Relaxed structures: P4/mbm Mo3B2(110) on Fm-3m Mg2Sn(111)

3 cells of Mo3B2(110) on 4 of Mg2Sn(111), with [1-10] along [1-21]; the film is strained by +1.1% and −2.9% in the plane and +0.9% along its normal. The learned potential PET-MAD placed the film on the substrate, for up to three pairs of terminations. DFT then relaxed up to 6 Å on each side of the interface, with the rest of the substrate held and the rest of the film rigid, and the same atoms of each slab alone.

The interface (36 B, 48 Mg, 54 Mo and 24 Sn atoms), relaxed in r2SCAN+rVV10:
162
Lattice="0 8.2516 0 -9.5282 0 0 0 0 48" pbc="T T F"
Mg -9.526 -0.001 6.845
Mg -4.762 -0.001 6.845
Mg -7.144 4.125 6.845
Mg -2.38 4.125 6.845
Sn -7.146 1.374 7.495
Sn -2.382 1.374 7.495
Sn -4.764 5.5 7.495
Sn 0 5.5 7.495
Mg -9.525 2.749 8.583
Mg -4.761 2.749 8.583
Mg -7.143 6.875 8.583
Mg -2.379 6.875 8.583
Mg -7.143 1.374 10.467
Mg -2.379 1.374 10.467
Mg -9.525 5.5 10.467
Mg -4.761 5.5 10.467
Sn -4.764 2.75 11.473
Sn 0 2.75 11.473
Sn -7.146 6.876 11.473
Sn -2.382 6.876 11.473
Mg -4.764 0 12.446
Mg 0 0 12.446
Mg -7.146 4.126 12.446
Mg -2.382 4.126 12.446
Mg -4.764 2.75 14.39
Mg 0 2.75 14.39
Mg -7.146 6.876 14.39
Mg -2.382 6.876 14.39
Sn -4.764 0 15.363
Sn 0 0 15.363
Sn -7.146 4.126 15.363
Sn -2.382 4.126 15.363
Mg -7.146 1.375 16.335
Mg -2.382 1.375 16.335
Mg -4.764 5.501 16.335
Mg 0 5.501 16.335
Mg -4.764 0 18.28
Mg 0 0 18.28
Mg -7.146 4.126 18.28
Mg -2.382 4.126 18.28
Sn -7.146 1.375 19.253
Sn -2.382 1.375 19.253
Sn -4.764 5.501 19.253
Sn 0 5.501 19.253
Mg -4.764 2.75 20.225
Mg 0 2.75 20.225
Mg -7.146 6.876 20.225
Mg -2.382 6.876 20.225
Mg -7.146 1.375 22.17
Mg -2.382 1.375 22.17
Mg -4.764 5.501 22.17
Mg 0 5.501 22.17
Sn -4.764 2.75 23.143
Sn 0 2.75 23.143
Sn -7.146 6.876 23.143
Sn -2.382 6.876 23.143
Mg -0.04 8.215 24.029
Mg -7.21 4.121 24.131
Mg -2.357 4.148 24.115
Mg -4.718 0.104 24.233
Mg -4.817 5.667 25.457
Mg -0.103 2.879 25.958
Mg -4.906 2.741 26.187
Mg -7.262 7.217 26.204
Sn -0.154 0.208 26.797
Mg -2.63 7.19 26.82
Sn -2.653 4.316 27.057
Sn -7.093 4.429 27.086
Mg -0.159 5.644 27.079
Sn -5.025 0.186 27.395
Mg -7.599 1.699 27.96
Mg -2.29 1.665 27.971
Mo -8.165 5.907 29.422
Mo -5.017 5.911 29.357
Mo -1.847 5.877 29.411
Mo -0.245 8.048 29.667
Mo -6.593 3.783 29.79
Mo -3.425 3.785 29.774
Mo -0.253 3.779 29.754
Mo -6.57 7.967 29.77
Mo -3.456 7.963 29.76
Mo -5.02 1.763 30.637
Mo -8.193 1.757 30.696
Mo -1.835 1.75 30.699
B -6.586 5.885 31.025
B -3.443 5.884 31.015
B -0.247 5.924 31.012
Mo -8.204 4.444 31.938
Mo -5.015 4.448 31.945
Mo -1.83 4.435 31.936
B -6.594 0.821 31.985
B -3.441 0.82 31.986
B -0.253 0.812 31.998
B -6.6 2.703 31.992
B -3.436 2.702 31.985
B -0.251 2.699 32.001
Mo -8.196 7.338 31.966
Mo -5.015 7.329 31.966
Mo -1.842 7.333 31.963
B -6.607 5.889 32.92
B -3.428 5.889 32.915
B -0.253 5.89 32.91
Mo -8.19 1.765 33.498
Mo -5.016 1.77 33.474
Mo -1.847 1.761 33.499
Mo -6.605 3.831 34.124
Mo -3.431 3.831 34.12
Mo -0.254 3.831 34.118
Mo -6.6 7.957 34.122
Mo -3.438 7.955 34.122
Mo -0.255 7.957 34.124
Mo -8.194 5.893 34.782
Mo -5.018 5.893 34.782
Mo -1.842 5.893 34.782
B -6.606 1.768 35.298
B -3.43 1.768 35.298
B -0.254 1.768 35.298
Mo -8.194 0.341 36.264
Mo -5.018 0.341 36.264
Mo -1.842 0.341 36.264
Mo -8.194 3.195 36.264
Mo -5.018 3.195 36.264
Mo -1.842 3.195 36.264
B -6.606 4.965 36.264
B -3.43 4.965 36.264
B -0.254 4.965 36.264
B -6.606 6.822 36.264
B -3.43 6.822 36.264
B -0.254 6.822 36.264
B -6.606 1.767 37.214
B -3.43 1.767 37.214
B -0.254 1.767 37.214
Mo -8.195 5.894 37.761
Mo -5.019 5.894 37.761
Mo -1.843 5.894 37.761
Mo -6.608 3.834 38.397
Mo -3.432 3.834 38.397
Mo -0.256 3.834 38.397
Mo -6.608 7.95 38.399
Mo -3.432 7.95 38.399
Mo -0.256 7.95 38.399
Mo -8.196 1.765 39.073
Mo -5.02 1.765 39.073
Mo -1.843 1.765 39.073
B -6.607 5.893 39.521
B -3.431 5.893 39.521
B -0.255 5.893 39.521
B -6.609 0.883 40.437
B -3.433 0.883 40.437
B -0.257 0.883 40.437
B -6.609 2.652 40.434
B -3.433 2.652 40.434
B -0.257 2.652 40.434
Mo -8.196 4.457 40.522
Mo -5.02 4.457 40.522
Mo -1.844 4.457 40.522
Mo -8.197 7.331 40.527
Mo -5.021 7.331 40.527
Mo -1.845 7.331 40.527
B -6.609 5.892 41.24
B -3.433 5.892 41.24
B -0.257 5.892 41.24

The strained slab of P4/mbm Mo3B2(110) alone (36 B and 54 Mo atoms), relaxed in r2SCAN+rVV10:
90
Lattice="0 8.2516 0 -9.5282 0 0 0 0 25.6" pbc="T T F"
Mo -8.309 5.951 6.916
Mo -5.133 5.951 6.916
Mo -1.957 5.951 6.916
Mo -6.721 3.883 7.236
Mo -3.545 3.883 7.236
Mo -0.369 3.883 7.236
Mo -6.721 8.02 7.236
Mo -3.545 8.02 7.236
Mo -0.369 8.02 7.236
Mo -8.309 1.825 8.071
Mo -5.133 1.825 8.071
Mo -1.957 1.825 8.071
B -6.721 5.951 8.517
B -3.545 5.951 8.517
B -0.369 5.951 8.517
B -6.721 0.897 9.414
B -3.545 0.897 9.414
B -0.369 0.897 9.414
B -6.721 2.754 9.414
B -3.545 2.754 9.414
B -0.369 2.754 9.414
Mo -8.309 4.496 9.407
Mo -5.133 4.496 9.407
Mo -1.957 4.496 9.407
Mo -8.309 7.407 9.407
Mo -5.133 7.407 9.407
Mo -1.957 7.407 9.407
B -6.721 5.951 10.364
B -3.545 5.951 10.364
B -0.369 5.951 10.364
Mo -8.309 1.825 10.926
Mo -5.133 1.825 10.926
Mo -1.957 1.825 10.926
Mo -6.721 3.887 11.572
Mo -3.545 3.887 11.572
Mo -0.369 3.887 11.572
Mo -6.721 8.016 11.572
Mo -3.545 8.016 11.572
Mo -0.369 8.016 11.572
Mo -8.309 5.951 12.227
Mo -5.133 5.951 12.227
Mo -1.957 5.951 12.227
B -6.721 1.826 12.743
B -3.545 1.826 12.743
B -0.369 1.826 12.743
Mo -8.309 0.399 13.709
Mo -5.133 0.399 13.709
Mo -1.956 0.399 13.709
Mo -8.309 3.253 13.709
Mo -5.133 3.253 13.709
Mo -1.956 3.253 13.709
B -6.721 5.023 13.709
B -3.545 5.023 13.709
B -0.369 5.023 13.709
B -6.721 6.88 13.709
B -3.545 6.88 13.709
B -0.369 6.88 13.709
B -6.721 1.825 14.659
B -3.545 1.825 14.659
B -0.369 1.825 14.659
Mo -8.31 5.952 15.206
Mo -5.134 5.952 15.206
Mo -1.958 5.952 15.206
Mo -6.723 3.892 15.842
Mo -3.546 3.892 15.842
Mo -0.37 3.892 15.842
Mo -6.722 8.008 15.844
Mo -3.546 8.008 15.844
Mo -0.37 8.008 15.844
Mo -8.31 1.823 16.518
Mo -5.134 1.823 16.518
Mo -1.958 1.823 16.518
B -6.722 5.951 16.966
B -3.546 5.951 16.966
B -0.37 5.951 16.966
B -6.724 0.941 17.882
B -3.548 0.941 17.882
B -0.372 0.941 17.882
B -6.724 2.71 17.879
B -3.548 2.71 17.879
B -0.372 2.71 17.879
Mo -8.31 4.515 17.966
Mo -5.134 4.515 17.966
Mo -1.958 4.515 17.966
Mo -8.311 7.389 17.972
Mo -5.135 7.389 17.972
Mo -1.959 7.389 17.972
B -6.723 5.95 18.685
B -3.547 5.95 18.685
B -0.371 5.95 18.685

The interface (36 B, 48 Mg, 54 Mo and 24 Sn atoms), relaxed in r2SCAN+rVV10:
162
Lattice="0 8.2516 0 -9.5282 0 0 0 0 48" pbc="T T F"
Mg -9.526 -0.001 7.146
Mg -4.762 -0.001 7.146
Mg -7.144 4.125 7.146
Mg -2.38 4.125 7.146
Sn -7.146 1.374 7.796
Sn -2.382 1.374 7.796
Sn -4.764 5.5 7.796
Sn 0 5.5 7.796
Mg -9.525 2.749 8.885
Mg -4.761 2.749 8.885
Mg -7.143 6.875 8.885
Mg -2.379 6.875 8.885
Mg -7.143 1.374 10.769
Mg -2.379 1.374 10.769
Mg -9.525 5.5 10.769
Mg -4.761 5.5 10.769
Sn -4.764 2.75 11.774
Sn 0 2.75 11.774
Sn -7.146 6.876 11.774
Sn -2.382 6.876 11.774
Mg -4.764 0 12.747
Mg 0 0 12.747
Mg -7.146 4.126 12.747
Mg -2.382 4.126 12.747
Mg -4.764 2.75 14.692
Mg 0 2.75 14.692
Mg -7.146 6.876 14.692
Mg -2.382 6.876 14.692
Sn -4.764 0 15.664
Sn 0 0 15.664
Sn -7.146 4.126 15.664
Sn -2.382 4.126 15.664
Mg -7.146 1.375 16.637
Mg -2.382 1.375 16.637
Mg -4.764 5.501 16.637
Mg 0 5.501 16.637
Mg -4.764 0 18.582
Mg 0 0 18.582
Mg -7.146 4.126 18.582
Mg -2.382 4.126 18.582
Sn -7.146 1.375 19.554
Sn -2.382 1.375 19.554
Sn -4.764 5.501 19.554
Sn 0 5.501 19.554
Mg -4.764 2.75 20.527
Mg 0 2.75 20.527
Mg -7.146 6.876 20.527
Mg -2.382 6.876 20.527
Mg -7.146 1.375 22.472
Mg -2.382 1.375 22.472
Mg -4.764 5.501 22.472
Mg 0 5.501 22.472
Sn -4.764 2.75 23.444
Sn 0 2.75 23.444
Sn -7.146 6.876 23.444
Sn -2.382 6.876 23.444
Mg -7.147 4.117 24.345
Mg -9.527 0.005 24.443
Mg -4.768 0.004 24.441
Mg -2.383 4.175 24.511
Mg -4.686 2.751 26.336
Mg -0.096 2.751 26.334
Mg -2.389 6.935 26.257
Mg -7.155 6.88 26.365
Sn -7.158 3.998 27.222
Sn -4.657 0.032 27.399
Sn -0.127 0.037 27.4
Sn -2.393 4.395 27.619
Mg -7.154 1.268 27.701
Mg -9.392 5.5 27.74
Mg -4.922 5.498 27.741
Mg -2.397 1.659 28.13
B -7.166 2.958 29.437
B -3.991 3.049 29.497
B -0.815 3.048 29.497
Mo -2.403 7.132 29.832
Mo -8.727 7.181 29.931
Mo -5.605 7.181 29.93
Mo -7.166 5.094 30.131
Mo -4.026 1.005 30.236
Mo -0.779 1.005 30.238
Mo -3.947 5.068 30.28
Mo -0.859 5.068 30.278
Mo -7.167 0.982 30.367
Mo -8.755 3.055 31.143
Mo -5.578 3.054 31.144
Mo -2.403 3.018 31.192
B -3.975 7.166 31.523
B -0.83 7.165 31.523
B -7.166 7.134 31.58
Mo -2.403 0.365 32.439
Mo -8.758 0.363 32.489
Mo -5.576 0.363 32.488
B -7.167 2.112 32.531
B -4.001 2.094 32.531
B -0.805 2.094 32.531
B -7.167 3.995 32.509
B -3.991 3.974 32.532
B -0.814 3.974 32.532
Mo -8.759 5.709 32.463
Mo -5.575 5.709 32.463
Mo -2.402 5.709 32.474
B -7.167 7.157 33.436
B -3.988 7.16 33.417
B -0.817 7.16 33.417
Mo -8.749 3.044 33.974
Mo -5.584 3.044 33.974
Mo -2.402 3.033 33.982
Mo -3.99 5.106 34.649
Mo -0.815 5.106 34.649
Mo -7.167 0.967 34.651
Mo -3.987 0.963 34.651
Mo -0.82 0.963 34.651
Mo -7.167 5.108 34.654
Mo -8.755 7.16 35.304
Mo -5.579 7.16 35.304
Mo -2.403 7.16 35.304
B -7.167 3.034 35.82
B -3.991 3.034 35.82
B -0.815 3.034 35.82
Mo -8.755 1.611 36.758
Mo -5.579 1.611 36.758
Mo -2.403 1.611 36.758
Mo -8.754 4.462 36.758
Mo -5.578 4.462 36.758
Mo -2.402 4.462 36.758
B -7.167 6.236 36.782
B -3.991 6.236 36.782
B -0.815 6.236 36.782
B -7.167 8.086 36.783
B -3.99 8.086 36.783
B -0.814 8.086 36.783
B -7.167 3.035 37.738
B -3.99 3.035 37.738
B -0.814 3.035 37.738
Mo -8.755 7.162 38.243
Mo -5.579 7.162 38.243
Mo -2.403 7.162 38.243
Mo -7.169 0.945 38.932
Mo -3.993 0.945 38.932
Mo -0.817 0.945 38.932
Mo -7.169 5.126 38.93
Mo -3.993 5.126 38.93
Mo -0.817 5.126 38.93
Mo -8.756 3.036 39.574
Mo -5.58 3.036 39.574
Mo -2.404 3.036 39.574
B -7.169 7.159 40.199
B -3.993 7.159 40.199
B -0.817 7.159 40.199
Mo -8.755 0.426 40.903
Mo -5.579 0.426 40.903
Mo -2.403 0.426 40.903
Mo -8.757 5.645 40.901
Mo -5.581 5.645 40.901
Mo -2.405 5.645 40.901
B -7.168 2.127 40.956
B -3.992 2.127 40.956
B -0.816 2.127 40.956
B -7.169 3.946 40.958
B -3.993 3.946 40.958
B -0.817 3.946 40.958

The strained slab of P4/mbm Mo3B2(110) alone (36 B and 54 Mo atoms), relaxed in r2SCAN+rVV10:
90
Lattice="0 8.2516 0 -9.5282 0 0 0 0 25.6" pbc="T T F"
B -7.17 3.075 7.073
B -3.994 3.075 7.073
B -0.818 3.075 7.073
Mo -8.758 7.201 7.49
Mo -5.582 7.201 7.49
Mo -2.405 7.201 7.49
Mo -7.17 1.012 7.777
Mo -3.994 1.012 7.777
Mo -0.818 1.012 7.777
Mo -7.17 5.138 7.776
Mo -3.994 5.138 7.776
Mo -0.818 5.138 7.776
Mo -8.758 3.075 8.666
Mo -5.582 3.075 8.666
Mo -2.406 3.075 8.666
B -7.17 7.201 9.098
B -3.994 7.201 9.098
B -0.817 7.201 9.098
Mo -8.758 0.399 10.013
Mo -5.582 0.399 10.013
Mo -2.405 0.399 10.013
B -7.17 2.128 10.043
B -3.994 2.128 10.043
B -0.818 2.128 10.043
B -7.17 4.022 10.043
B -3.994 4.022 10.043
B -0.817 4.022 10.043
Mo -8.758 5.75 10.012
Mo -5.582 5.75 10.012
Mo -2.405 5.75 10.012
B -7.17 7.201 10.959
B -3.994 7.201 10.959
B -0.817 7.201 10.959
Mo -8.758 3.075 11.504
Mo -5.582 3.075 11.504
Mo -2.405 3.075 11.504
Mo -7.17 1.009 12.187
Mo -3.994 1.009 12.187
Mo -0.818 1.009 12.187
Mo -7.17 5.141 12.187
Mo -3.994 5.141 12.187
Mo -0.818 5.141 12.187
Mo -8.758 7.2 12.836
Mo -5.582 7.2 12.836
Mo -2.406 7.2 12.836
B -7.17 3.075 13.352
B -3.994 3.075 13.352
B -0.818 3.075 13.352
Mo -8.758 1.652 14.289
Mo -5.581 1.652 14.289
Mo -2.405 1.652 14.289
Mo -8.757 4.502 14.29
Mo -5.581 4.502 14.29
Mo -2.405 4.502 14.29
B -7.17 6.277 14.314
B -3.993 6.277 14.314
B -0.817 6.277 14.314
B -7.169 8.126 14.315
B -3.993 8.126 14.315
B -0.817 8.126 14.315
B -7.169 3.075 15.269
B -3.993 3.075 15.269
B -0.817 3.075 15.269
Mo -8.758 7.203 15.775
Mo -5.582 7.203 15.775
Mo -2.406 7.203 15.775
Mo -7.171 0.985 16.464
Mo -3.995 0.985 16.464
Mo -0.819 0.985 16.464
Mo -7.172 5.167 16.461
Mo -3.996 5.167 16.461
Mo -0.82 5.167 16.461
Mo -8.758 3.076 17.106
Mo -5.582 3.076 17.106
Mo -2.406 3.076 17.106
B -7.172 7.199 17.731
B -3.996 7.199 17.731
B -0.82 7.199 17.731
Mo -8.758 0.466 18.434
Mo -5.582 0.466 18.434
Mo -2.406 0.466 18.434
Mo -8.759 5.686 18.433
Mo -5.583 5.686 18.433
Mo -2.407 5.686 18.433
B -7.171 2.168 18.488
B -3.995 2.168 18.488
B -0.819 2.168 18.488
B -7.171 3.986 18.49
B -3.995 3.986 18.49
B -0.819 3.986 18.49

The interface (36 B, 48 Mg, 54 Mo and 24 Sn atoms), relaxed in r2SCAN+rVV10:
162
Lattice="0 8.2516 0 -9.5282 0 0 0 0 48" pbc="T T F"
Mg -9.526 -0.001 6.918
Mg -4.762 -0.001 6.918
Mg -7.144 4.125 6.918
Mg -2.38 4.125 6.918
Sn -7.146 1.374 7.569
Sn -2.382 1.374 7.569
Sn -4.764 5.5 7.569
Sn 0 5.5 7.569
Mg -9.525 2.749 8.657
Mg -4.761 2.749 8.657
Mg -7.143 6.875 8.657
Mg -2.379 6.875 8.657
Mg -7.143 1.374 10.541
Mg -2.379 1.374 10.541
Mg -9.525 5.5 10.541
Mg -4.761 5.5 10.541
Sn -4.764 2.75 11.547
Sn 0 2.75 11.547
Sn -7.146 6.876 11.547
Sn -2.382 6.876 11.547
Mg -4.764 0 12.519
Mg 0 0 12.519
Mg -7.146 4.126 12.519
Mg -2.382 4.126 12.519
Mg -4.764 2.75 14.464
Mg 0 2.75 14.464
Mg -7.146 6.876 14.464
Mg -2.382 6.876 14.464
Sn -4.764 0 15.437
Sn 0 0 15.437
Sn -7.146 4.126 15.437
Sn -2.382 4.126 15.437
Mg -7.146 1.375 16.409
Mg -2.382 1.375 16.409
Mg -4.764 5.501 16.409
Mg 0 5.501 16.409
Mg -4.764 0 18.354
Mg 0 0 18.354
Mg -7.146 4.126 18.354
Mg -2.382 4.126 18.354
Sn -7.146 1.375 19.327
Sn -2.382 1.375 19.327
Sn -4.764 5.501 19.327
Sn 0 5.501 19.327
Mg -4.764 2.75 20.299
Mg 0 2.75 20.299
Mg -7.146 6.876 20.299
Mg -2.382 6.876 20.299
Mg -7.146 1.375 22.244
Mg -2.382 1.375 22.244
Mg -4.764 5.501 22.244
Mg 0 5.501 22.244
Sn -4.764 2.75 23.216
Sn 0 2.75 23.216
Sn -7.146 6.876 23.216
Sn -2.382 6.876 23.216
Mg -7.152 4.156 24.167
Mg -2.376 4.156 24.17
Mg 0 8.2 24.166
Mg -4.763 8.233 24.311
Mg -9.526 2.655 26.039
Mg -4.766 2.773 26.153
Mg -7.104 7.141 26.184
Mg -2.424 7.144 26.187
Sn -7.102 4.187 27.077
Sn -2.43 4.186 27.083
Sn -4.764 0.267 27.259
Mg -0.002 5.446 27.257
Sn -9.525 8.239 27.306
Mg -4.765 5.761 27.431
Mg -7.687 1.754 28.517
Mg -1.825 1.755 28.521
B -6.357 5.838 29.302
B -3.157 5.837 29.298
B -9.52 5.868 29.449
Mo -4.758 7.292 29.914
Mo -7.9 4.396 29.985
Mo -1.613 4.396 29.987
Mo -7.963 7.329 30.04
Mo -1.55 7.329 30.037
B -9.521 0.864 30.148
B -9.521 2.615 30.113
Mo -4.756 4.388 30.124
B -6.309 0.847 30.161
B -3.205 0.847 30.162
B -6.297 2.609 30.189
B -3.217 2.609 30.19
B -9.521 5.838 31.131
B -6.348 5.869 31.064
B -3.165 5.869 31.063
Mo -7.937 1.739 31.636
Mo -4.757 1.692 31.61
Mo -1.576 1.738 31.637
Mo -9.52 3.784 32.19
Mo -6.348 3.784 32.208
Mo -3.165 3.784 32.208
Mo -9.521 7.926 32.204
Mo -6.351 7.917 32.194
Mo -3.162 7.917 32.193
Mo -7.934 5.85 32.9
Mo -1.579 5.849 32.899
Mo -4.757 5.856 32.878
B -9.521 1.726 33.412
B -6.345 1.721 33.419
B -3.168 1.721 33.419
B -9.521 6.77 34.347
B -6.342 6.772 34.349
B -3.171 6.771 34.349
Mo -7.925 0.259 34.36
Mo -4.757 0.263 34.353
Mo -1.589 0.259 34.36
Mo -7.937 3.185 34.358
Mo -4.756 3.182 34.358
Mo -1.576 3.185 34.358
B -9.521 4.93 34.353
B -6.343 4.93 34.35
B -3.17 4.93 34.35
B -9.52 1.724 35.325
B -6.344 1.724 35.325
B -3.168 1.724 35.325
Mo -7.932 5.85 35.841
Mo -4.756 5.85 35.841
Mo -1.58 5.85 35.841
Mo -9.521 3.781 36.49
Mo -6.345 3.781 36.49
Mo -3.169 3.781 36.49
Mo -9.523 7.917 36.49
Mo -6.347 7.917 36.49
Mo -3.171 7.917 36.49
Mo -7.933 1.724 37.126
Mo -4.757 1.724 37.126
Mo -1.581 1.724 37.126
B -9.52 5.849 37.677
B -6.344 5.849 37.677
B -3.168 5.849 37.677
B -9.521 0.808 38.632
B -6.345 0.808 38.632
B -3.168 0.808 38.632
B -9.52 2.641 38.633
B -6.344 2.641 38.633
B -3.168 2.641 38.633
Mo -7.931 4.394 38.629
Mo -4.755 4.394 38.629
Mo -1.579 4.394 38.629
Mo -7.931 7.309 38.628
Mo -4.755 7.309 38.628
Mo -1.579 7.309 38.628
B -9.52 5.85 39.555
B -6.344 5.85 39.555
B -3.168 5.85 39.555
Mo -7.933 1.725 40.002
Mo -4.757 1.725 40.002
Mo -1.581 1.725 40.002
Mo -9.52 3.787 40.769
Mo -6.343 3.787 40.769
Mo -3.168 3.787 40.769
Mo -9.518 7.914 40.766
Mo -6.342 7.914 40.766
Mo -3.166 7.914 40.766
Mo -7.931 5.849 41.154
Mo -4.755 5.849 41.154
Mo -1.579 5.849 41.154

The strained slab of P4/mbm Mo3B2(110) alone (36 B and 54 Mo atoms), relaxed in r2SCAN+rVV10:
90
Lattice="0 8.2516 0 -9.5282 0 0 0 0 25.6" pbc="T T F"
B -9.52 5.869 6.908
B -6.344 5.869 6.908
B -3.168 5.869 6.908
Mo -7.932 4.436 7.611
Mo -4.756 4.436 7.611
Mo -1.58 4.436 7.611
Mo -7.932 7.302 7.61
Mo -4.756 7.302 7.61
Mo -1.58 7.302 7.61
B -9.52 0.857 7.663
B -6.344 0.857 7.663
B -3.168 0.857 7.663
B -9.52 2.628 7.663
B -6.344 2.628 7.663
B -3.168 2.628 7.663
B -9.52 5.869 8.639
B -6.344 5.869 8.639
B -3.168 5.869 8.639
Mo -7.932 1.742 9.083
Mo -4.756 1.742 9.083
Mo -1.58 1.742 9.083
Mo -9.52 3.795 9.74
Mo -6.344 3.795 9.74
Mo -3.168 3.795 9.74
Mo -9.521 7.941 9.74
Mo -6.344 7.941 9.74
Mo -3.168 7.941 9.74
Mo -7.932 5.869 10.393
Mo -4.756 5.869 10.393
Mo -1.58 5.869 10.393
B -9.52 1.742 10.923
B -6.344 1.742 10.923
B -3.168 1.742 10.923
Mo -7.932 0.292 11.887
Mo -4.756 0.292 11.887
Mo -1.58 0.292 11.887
Mo -7.932 3.193 11.886
Mo -4.756 3.193 11.886
Mo -1.58 3.193 11.886
B -9.52 4.949 11.878
B -6.344 4.949 11.878
B -3.168 4.949 11.878
B -9.52 6.788 11.878
B -6.344 6.788 11.878
B -3.168 6.788 11.878
B -9.519 1.743 12.856
B -6.343 1.743 12.856
B -3.167 1.743 12.856
Mo -7.932 5.869 13.372
Mo -4.755 5.869 13.372
Mo -1.579 5.869 13.372
Mo -9.521 3.8 14.02
Mo -6.345 3.8 14.02
Mo -3.169 3.8 14.02
Mo -9.523 7.936 14.021
Mo -6.346 7.936 14.021
Mo -3.17 7.936 14.021
Mo -7.933 1.742 14.656
Mo -4.756 1.742 14.656
Mo -1.58 1.742 14.656
B -9.519 5.868 15.208
B -6.343 5.868 15.208
B -3.167 5.868 15.208
B -9.52 0.826 16.163
B -6.344 0.826 16.163
B -3.168 0.826 16.163
B -9.52 2.659 16.163
B -6.344 2.659 16.163
B -3.168 2.659 16.163
Mo -7.931 4.413 16.159
Mo -4.755 4.413 16.159
Mo -1.578 4.413 16.159
Mo -7.93 7.327 16.159
Mo -4.754 7.327 16.159
Mo -1.578 7.327 16.159
B -9.52 5.869 17.085
B -6.343 5.869 17.085
B -3.167 5.869 17.085
Mo -7.932 1.743 17.532
Mo -4.756 1.743 17.532
Mo -1.58 1.743 17.532
Mo -9.519 3.805 18.3
Mo -6.343 3.805 18.3
Mo -3.167 3.805 18.3
Mo -9.518 7.933 18.297
Mo -6.342 7.933 18.297
Mo -3.166 7.933 18.297
Mo -7.931 5.867 18.685
Mo -4.755 5.867 18.685
Mo -1.579 5.867 18.685
